Relaxed structures from a DFT study of the aqueous cleavage of the Si-O bond of Si(NH2)(OH)2-OSiH3 (a cluster model of silicon oxynitride) by H3PO4; 3 further explicit waters

They can include metastable forms and fragments. Learned potentials proposed many of the starting structures.

The reactants' complex (16 H, 1 N, 10 O, 1 P and 2 Si atoms, singlet), relaxed in B3LYP-D4 in a continuum of water:
30
pbc="F F F"
N -0.72 -1.221 0.477
Si 0.046 -1.053 -1.168
O 0.779 0.386 -1.166
O -1.137 -1.267 -2.236
O 1.125 -2.229 -1.296
Si 2.636 -2.892 -1.197
O -2.352 3.606 0.816
P -1.481 2.268 0.702
O -0.511 2.492 -0.427
O -0.735 2.239 2.109
O -2.37 1.052 0.571
O 0.896 0.15 2.385
O -3.221 0.301 -1.883
O 2.877 0.767 0.649
H -1.493 -0.518 0.579
H -0.063 -0.99 1.252
H -2.99 0.664 -0.988
H -1.948 -0.671 -2.186
H 3.641 -1.811 -1.075
H 2.685 -3.77 -0.006
H 2.873 -3.68 -2.426
H -3.08 3.556 1.458
H 0.271 1.236 -0.929
H -0.126 1.451 2.243
H 1.18 -0.08 3.283
H 3.578 0.11 0.519
H 1.721 0.351 1.869
H -3.231 1.068 -2.476
H -1.112 -2.154 0.653
H 2.263 0.638 -0.106

The products' complex (16 H, 1 N, 10 O, 1 P and 2 Si atoms, singlet), relaxed in B3LYP-D4 in a continuum of water:
30
pbc="F F F"
N -1.928 0.603 1.006
Si -1.127 0.585 -0.633
O -0.409 2.016 -0.767
O -2.277 0.384 -1.725
O 0.296 0.592 2.65
Si 1.056 1.822 3.452
O 1.609 -1.131 1.228
P 1.324 -1.324 -0.233
O 1.318 -2.712 -0.783
O -0.126 -0.684 -0.545
O 2.318 -0.455 -1.125
O 2.252 2.159 -0.442
O -2.758 -1.993 -2.638
O -0.362 -3.219 -2.849
H -2.554 1.408 1.137
H -1.189 0.65 1.755
H 0.568 2.13 -0.619
H -2.494 -0.544 -2.075
H 2.059 2.485 2.576
H 1.749 1.326 4.668
H 0.007 2.793 3.836
H 0.842 -0.083 2.134
H -2.491 -0.238 1.188
H 2.401 0.496 -0.848
H 2.708 2.764 -1.05
H 2.561 2.4 0.447
H -3.31 -2.506 -2.027
H -1.892 -2.483 -2.685
H -0.406 -4.182 -2.946
H 0.255 -3.06 -2.087

An intermediate (16 H, 1 N, 10 O, 1 P and 2 Si atoms, singlet), relaxed in B3LYP-D4 in a continuum of water:
30
pbc="F F F"
N 1.718 -3.024 -1.507
Si 1.124 -1.511 -0.418
O -0.387 -2.188 -0.456
O 2.259 -1.989 0.696
O 1.586 -0.516 -1.666
Si 1.626 1.117 -1.88
O 0.722 1.949 2.022
P 0.624 0.38 2.018
O -0.773 0.007 2.66
O 0.571 -0.08 0.544
O 1.757 -0.201 2.792
O -1.237 3.228 0.913
O -2.43 -0.734 0.785
O -2.504 1.474 -0.804
H 1.573 -3.922 -1.035
H 2.715 -2.964 -1.731
H -1.475 -0.276 1.991
H 2.288 -1.457 1.52
H 2.462 1.787 -0.856
H 2.228 1.352 -3.215
H 0.264 1.703 -1.867
H -1.725 2.63 0.297
H -1.105 -1.692 -0.005
H -3.345 1.778 -1.181
H -0.059 2.442 1.591
H -1.916 1.34 -1.567
H -2.579 0.044 0.192
H -3.303 -1.104 0.988
H 1.215 -3.073 -2.398
H -1.891 3.5 1.576

An intermediate (16 H, 1 N, 10 O, 1 P and 2 Si atoms, singlet), relaxed in B3LYP-D4 in a continuum of water:
30
pbc="F F F"
N -1.154 1.844 -1.309
Si -1.064 0.104 -0.496
O -2.272 -0.402 -1.498
O -1.361 0.7 1.023
O -0.96 -1.569 0.333
Si -1.344 -1.952 1.94
O 2.076 -0.583 0.839
P 2.012 -0.383 -0.742
O 2.818 0.812 -1.164
O 2.333 -1.713 -1.366
O 0.482 -0.042 -1.052
O 0.244 -3.283 -0.99
O 1.238 1.608 2.091
O 1.393 2.976 -0.314
H -2.025 2.352 -1.125
H -1.068 1.776 -2.328
H 1.31 2.238 1.335
H -1.751 1.58 1.126
H -1.164 -3.419 2.008
H -2.75 -1.592 2.204
H -0.421 -1.282 2.874
H 1.843 0.241 1.365
H -2.586 -1.31 -1.378
H 1.086 -2.78 -1.216
H -0.482 -2.338 -0.25
H 1.994 2.287 -0.701
H -0.197 -3.467 -1.834
H 0.302 1.336 2.069
H -0.365 2.433 -0.987
H 1.832 3.828 -0.457
